Relaxed point defects in CaO (Fm-3m)

Each is one defect in a periodic cell, named by the atoms that it adds and removes. Nearby atoms may have rearranged, and its site needn't be the most stable one. Unless it was free, the lattice is the bulk crystal's, which may come from another functional.

Ga in place of one Ca atom (Ca26GaO27, charge +1), relaxed in r2SCAN:
54
Lattice="-7.1919 0 7.1919 0 7.1919 7.1919 -7.1919 7.1919 0" pbc="T T T"
Ga -7.189 7.192 0.005
O -7.191 7.194 2.162
Ca -4.788 2.4 2.397
O -2.389 2.39 2.384
Ca -7.19 4.812 2.38
O -4.798 4.799 2.386
Ca -2.4 4.79 2.395
Ca -9.573 7.19 2.382
O -4.796 2.392 4.798
Ca -2.397 2.402 4.783
O -7.189 4.801 4.799
Ca -4.788 4.792 4.786
O -2.389 4.8 4.796
O -9.582 7.193 4.8
Ca -7.192 7.191 4.791
O -4.801 7.193 4.797
O -7.188 9.581 4.797
O -7.193 2.145 7.188
Ca -4.811 2.383 7.189
O -9.579 4.804 7.187
Ca -7.189 4.799 7.188
O -4.8 4.803 7.187
Ca -2.379 4.812 7.187
O -12.234 7.192 7.186
Ca -9.576 7.195 7.19
O -7.187 7.189 7.186
Ca -4.8 7.191 7.186
O -2.136 7.194 7.189
O -9.583 9.583 7.185
Ca -7.193 9.582 7.187
O -4.801 9.58 7.189
O -7.189 12.221 7.188
Ca -7.189 2.386 9.571
O -7.19 4.803 9.576
Ca -11.999 7.19 9.569
O -9.582 7.191 9.578
Ca -7.19 7.195 9.586
O -4.798 7.19 9.573
O -11.989 9.583 9.581
Ca -9.59 9.591 9.586
O -7.189 9.586 9.576
Ca -11.982 11.982 9.588
O -9.583 11.991 9.578
Ca -7.189 4.81 11.998
Ca -9.573 7.192 11.998
Ca -4.812 7.192 11.994
Ca -11.98 9.594 11.981
O -9.581 9.584 11.986
Ca -7.188 9.572 11.996
O -11.989 11.993 11.987
Ca -9.59 11.984 11.979
O -7.191 7.191 12.193
Ca -9.575 9.577 14.377
Ca -12 12.002 14.379

Ga in place of one Ca atom (Ca63GaO64, charge -1), relaxed in r2SCAN:
128
Lattice="-9.5892 0 9.5892 0 9.5892 9.5892 -9.5892 9.5892 0" pbc="T T T"
Ga -0.003 0.009 0.007
Ca -2.376 2.375 0
Ca -4.795 4.795 0
Ca -7.218 7.217 0
Ca -2.376 0 2.375
O -2.398 2.398 2.398
Ca 0 2.375 2.376
O -4.795 4.795 2.399
O -7.192 7.192 2.398
O -9.591 9.591 2.555
Ca -4.795 0 4.795
O -4.795 2.4 4.794
Ca -9.589 4.794 4.794
O -7.19 4.794 4.794
Ca -4.795 4.795 4.794
O -2.4 4.795 4.794
Ca 0 4.795 4.795
Ca -11.983 7.195 4.793
O -9.589 7.182 4.806
Ca -7.195 7.195 4.793
O -4.794 7.19 4.794
O -11.996 9.589 4.806
Ca -9.589 9.589 4.826
O -7.182 9.589 4.806
Ca -4.794 9.589 4.794
Ca -11.983 11.983 4.793
O -9.589 11.996 4.806
Ca -7.195 11.983 4.794
Ca -7.217 0 7.216
O -7.191 2.398 7.191
Ca -11.983 4.793 7.195
O -9.589 4.806 7.182
Ca -7.195 4.793 7.195
O -4.794 4.795 7.189
Ca -14.385 7.196 7.196
O -11.983 7.195 7.195
Ca -9.589 7.19 7.19
O -7.195 7.195 7.194
Ca -4.793 7.195 7.195
O -2.398 7.192 7.191
Ca 0 7.217 7.218
O -14.372 9.589 7.182
Ca -11.988 9.589 7.19
O -9.589 9.589 7.207
Ca -7.191 9.589 7.19
O -4.806 9.589 7.182
Ca -2.372 9.59 7.216
Ca -14.385 11.983 7.195
O -11.983 11.983 7.194
Ca -9.589 11.987 7.19
O -7.195 11.983 7.195
Ca -4.793 11.983 7.195
Ca -11.983 14.385 7.195
O -9.589 14.372 7.181
Ca -7.196 14.385 7.196
Ca -7.214 2.374 9.589
O -9.589 2.553 9.59
O -11.996 4.805 9.589
Ca -9.589 4.826 9.589
O -7.182 4.806 9.589
Ca -4.794 4.795 9.589
O -14.372 7.182 9.589
Ca -11.988 7.19 9.589
O -9.589 7.207 9.589
Ca -7.191 7.19 9.589
O -4.806 7.182 9.589
O -16.618 9.592 9.589
Ca -14.35 9.589 9.589
O -11.969 9.589 9.589
Ca -9.589 9.588 9.588
O -7.208 9.589 9.589
Ca -4.827 9.589 9.589
O -2.557 9.59 9.592
O -14.372 11.997 9.589
Ca -11.988 11.987 9.589
O -9.589 11.968 9.589
Ca -7.19 11.988 9.589
O -4.806 11.996 9.589
Ca -9.589 14.348 9.589
O -11.997 14.371 9.589
O -7.181 14.372 9.589
O -9.59 16.614 9.59
Ca -11.961 16.805 9.59
Ca -11.983 4.793 11.983
O -9.589 4.806 11.996
Ca -7.195 4.793 11.983
Ca -14.385 7.195 11.983
O -11.984 7.194 11.983
Ca -9.589 7.19 11.988
O -7.195 7.195 11.983
Ca -4.794 7.195 11.983
Ca -16.804 9.59 11.962
O -14.372 9.589 11.996
Ca -11.988 9.589 11.988
O -9.589 9.589 11.968
Ca -7.19 9.589 11.987
O -4.806 9.589 11.996
O -16.78 11.988 11.988
Ca -14.385 11.983 11.983
O -11.984 11.983 11.983
Ca -9.589 11.987 11.987
O -7.195 11.983 11.983
Ca -4.794 11.983 11.983
O -14.384 14.384 11.989
Ca -11.983 14.384 11.983
O -9.589 14.372 11.997
Ca -7.196 14.385 11.983
O -11.988 16.78 11.988
Ca -9.59 16.804 11.962
Ca -9.59 9.589 14.349
Ca -11.983 7.196 14.385
O -9.589 7.181 14.372
Ca -7.196 7.196 14.385
O -11.997 9.589 14.372
O -7.181 9.589 14.372
O -14.384 11.989 14.384
Ca -11.983 11.983 14.385
O -9.589 11.997 14.372
Ca -7.196 11.983 14.385
O -16.779 14.384 14.384
Ca -14.384 14.384 14.384
O -11.989 14.384 14.384
O -14.384 16.779 14.384
O -9.589 9.591 16.615
O -11.987 11.987 16.781
Ca -9.589 11.962 16.803
O -14.384 14.384 16.779
O -16.781 16.781 16.781

Ga in place of one Ca atom (Ca63GaO64, atomic moments summing to 0.8 μB), relaxed in r2SCAN:
128
Lattice="-9.5892 0 9.5892 0 9.5892 9.5892 -9.5892 9.5892 0" pbc="T T T"
O -9.544 9.634 2.256
O -2.389 2.396 2.398
O -4.796 4.793 2.399
Ca -2.404 4.792 2.398
O -7.193 7.202 2.4
Ca -4.797 7.185 2.4
O -4.797 2.398 4.795
Ca -2.404 2.398 4.792
O -7.19 4.794 4.796
Ca -4.79 4.797 4.799
O -2.395 4.795 4.795
O -9.589 7.204 4.775
Ca -7.192 7.186 4.794
O -4.795 7.193 4.797
O -11.974 9.59 4.774
Ca -9.592 9.586 4.8
O -7.202 9.592 4.79
Ca -4.777 9.589 4.813
O -9.588 11.976 4.79
O -7.195 2.396 7.203
Ca -4.799 2.399 7.188
O -9.59 4.775 7.203
Ca -7.193 4.792 7.188
O -4.796 4.796 7.195
O -11.993 7.187 7.187
Ca -9.596 7.182 7.184
O -7.2 7.188 7.189
Ca -4.787 7.2 7.201
O -2.394 7.199 7.198
O -14.407 9.59 7.204
Ca -11.998 9.584 7.183
O -9.602 9.58 7.168
Ca -7.2 9.585 7.187
O -4.811 9.59 7.182
Ca -2.35 9.59 7.24
O -11.992 11.981 7.187
Ca -9.595 11.982 7.187
O -7.197 11.984 7.192
Ca -4.792 11.979 7.2
Ca -11.981 14.394 7.199
O -9.591 14.373 7.181
Ca -7.201 14.389 7.199
O -9.546 2.277 9.638
O -11.975 4.775 9.591
Ca -9.593 4.796 9.585
O -7.202 4.79 9.593
Ca -4.78 4.812 9.59
O -14.406 7.203 9.592
Ca -11.997 7.182 9.584
O -9.602 7.171 9.578
Ca -7.201 7.186 9.585
O -4.811 7.183 9.591
Ca -2.354 7.242 9.59
O -16.921 9.633 9.638
Ca -14.384 9.586 9.586
O -12.012 9.579 9.578
Ca -9.605 9.577 9.575
O -7.225 9.581 9.58
Ca -4.842 9.583 9.581
O -2.568 9.602 9.604
Ca -2.411 11.937 9.594
Ca -16.749 12.022 9.598
O -14.391 11.977 9.593
Ca -11.994 11.982 9.584
O -9.6 11.956 9.58
Ca -7.202 11.982 9.586
O -4.812 11.993 9.592
Ca -9.597 14.341 9.581
O -11.997 14.373 9.59
O -7.185 14.372 9.592
Ca -4.799 14.377 9.59
O -9.578 16.624 9.605
Ca -7.24 16.771 9.595
Ga -18.979 9.79 9.802
O -9.601 9.58 11.95
Ca -2.416 9.593 11.939
Ca -9.587 16.768 11.942
O -9.588 4.79 11.977
O -11.992 7.187 11.98
Ca -9.595 7.185 11.98
O -7.197 7.192 11.983
Ca -4.793 7.198 11.98
Ca -16.743 9.597 12.025
O -14.39 9.592 11.977
Ca -11.994 9.585 11.981
Ca -7.201 9.586 11.98
O -4.812 9.59 11.993
Ca -19.173 12.026 12.023
O -16.773 11.996 11.998
Ca -14.373 11.997 11.998
O -11.988 11.984 11.983
Ca -9.594 11.981 11.979
O -7.197 11.982 11.982
Ca -4.802 11.983 11.984
Ca -16.772 14.396 11.998
O -14.381 14.389 11.99
Ca -11.982 14.388 11.98
O -9.589 14.372 11.993
Ca -7.195 14.378 11.986
O -11.978 16.793 11.984
Ca -9.597 9.582 14.331
Ca -9.588 4.812 14.399
Ca -11.98 7.199 14.393
O -9.591 7.18 14.368
Ca -7.201 7.198 14.387
O -11.998 9.589 14.369
O -7.183 9.591 14.369
Ca -4.801 9.589 14.378
Ca -16.772 11.997 14.397
O -14.381 11.988 14.39
Ca -11.981 11.979 14.388
O -9.589 11.995 14.367
Ca -7.197 11.983 14.378
O -16.778 14.388 14.389
Ca -14.376 14.389 14.391
O -11.982 14.383 14.384
Ca -9.588 14.377 14.38
O -14.386 16.784 14.384
Ca -11.988 16.781 14.372
O -9.579 9.602 16.596
Ca -9.592 7.244 16.827
Ca -7.245 9.594 16.769
Ca -9.587 11.936 16.772
O -11.978 11.983 16.793
O -14.386 14.383 16.785
Ca -11.988 14.371 16.782
O -16.787 16.794 16.793
Ca -14.398 16.782 16.783

Ga in place of one Ca atom (Ca26GaO27, charge +1), relaxed in HSE06:
54
Lattice="-7.1919 0 7.1919 0 7.1919 7.1919 -7.1919 7.1919 0" pbc="T T T"
Ga 0.001 0.004 0.004
O -7.189 7.192 2.159
Ca -2.38 -0.001 2.379
Ca -4.787 2.401 2.398
O -2.389 2.391 2.386
Ca -7.19 4.811 2.378
O -4.798 4.799 2.387
Ca -2.4 4.789 2.397
O -4.798 2.391 4.797
Ca -2.4 2.402 4.784
O -7.189 4.803 4.801
Ca -4.787 4.789 4.785
O -2.389 4.8 4.796
O -9.578 7.192 4.802
Ca -7.19 7.192 4.805
O -4.802 7.191 4.8
O -7.19 9.579 4.8
O -7.19 2.146 7.187
Ca -4.809 2.381 7.188
O -9.576 4.805 7.187
Ca -7.188 4.814 7.187
O -4.802 4.805 7.187
Ca -2.378 4.811 7.187
O -12.239 7.192 7.187
Ca -9.565 7.194 7.188
O -7.189 7.191 7.186
Ca -4.814 7.191 7.187
O -2.137 7.192 7.188
O -9.579 9.579 7.187
Ca -7.192 9.571 7.187
O -4.802 9.578 7.188
O -7.189 12.229 7.188
Ca -7.19 2.383 9.57
O -7.19 4.804 9.572
Ca -12 7.191 9.57
O -9.579 7.191 9.573
Ca -7.19 7.193 9.573
O -4.8 7.191 9.571
O -11.99 9.583 9.579
Ca -9.592 9.594 9.589
O -7.19 9.582 9.573
Ca -11.979 11.981 9.589
O -9.582 11.992 9.578
Ca -7.189 4.813 11.998
Ca -9.57 7.192 11.997
Ca -4.812 7.192 11.996
Ca -11.979 9.594 11.978
O -9.581 9.584 11.987
Ca -7.19 9.571 11.997
O -11.989 11.992 11.987
Ca -9.592 11.981 11.977
O -7.191 7.192 12.198
Ca -9.572 9.574 14.378
Ca -12.001 12.003 14.379

Ga in place of one Ca atom (Ca26GaO27, atomic moments summing to 0.8 μB), relaxed in HSE06:
54
Lattice="-7.1919 0 7.1919 0 7.1919 7.1919 -7.1919 7.1919 0" pbc="T T T"
O -7.15 7.236 2.256
O -2.39 2.399 2.391
O -4.795 4.804 2.394
O -4.798 2.399 4.797
Ca -2.4 2.403 4.788
O -7.196 4.789 4.779
Ca -4.794 4.797 4.789
O -2.392 4.806 4.798
O -9.6 7.193 4.78
Ca -7.204 7.185 4.786
O -4.821 7.194 4.775
O -7.196 9.57 4.776
Ca -4.795 9.594 4.799
O -7.236 7.154 7.142
O -7.149 2.276 7.234
Ca -4.755 2.441 7.196
O -9.598 4.791 7.185
Ca -7.202 4.786 7.173
O -4.817 4.782 7.186
Ca -2.348 4.852 7.19
O -12.125 7.239 7.234
Ca -9.592 7.185 7.175
Ca -4.832 7.182 7.173
O -2.564 7.205 7.196
Ca -2.417 9.543 7.192
O -9.606 9.572 7.184
Ca -7.207 9.561 7.176
O -4.805 9.587 7.187
O -7.183 11.833 7.197
Ca -4.84 11.972 7.194
Ga -14.165 7.403 7.41
Ca -7.205 7.184 9.543
Ca -2.421 7.2 9.538
Ca -7.189 11.97 9.538
Ca -7.185 2.443 9.628
Ca -9.591 4.797 9.587
O -7.195 4.78 9.559
Ca -4.795 4.808 9.587
Ca -11.943 7.202 9.628
O -9.607 7.193 9.559
O -4.802 7.195 9.577
O -11.974 9.604 9.597
Ca -9.577 9.593 9.584
O -7.191 9.587 9.577
Ca -4.8 9.588 9.579
O -9.581 12 9.582
O -7.186 7.205 11.803
Ca -7.193 4.856 12.033
Ca -9.534 7.197 12.035
Ca -4.844 7.2 11.963
Ca -7.19 9.542 11.966
O -9.579 9.587 11.992
O -11.993 12.001 11.993
Ca -9.596 11.985 11.979
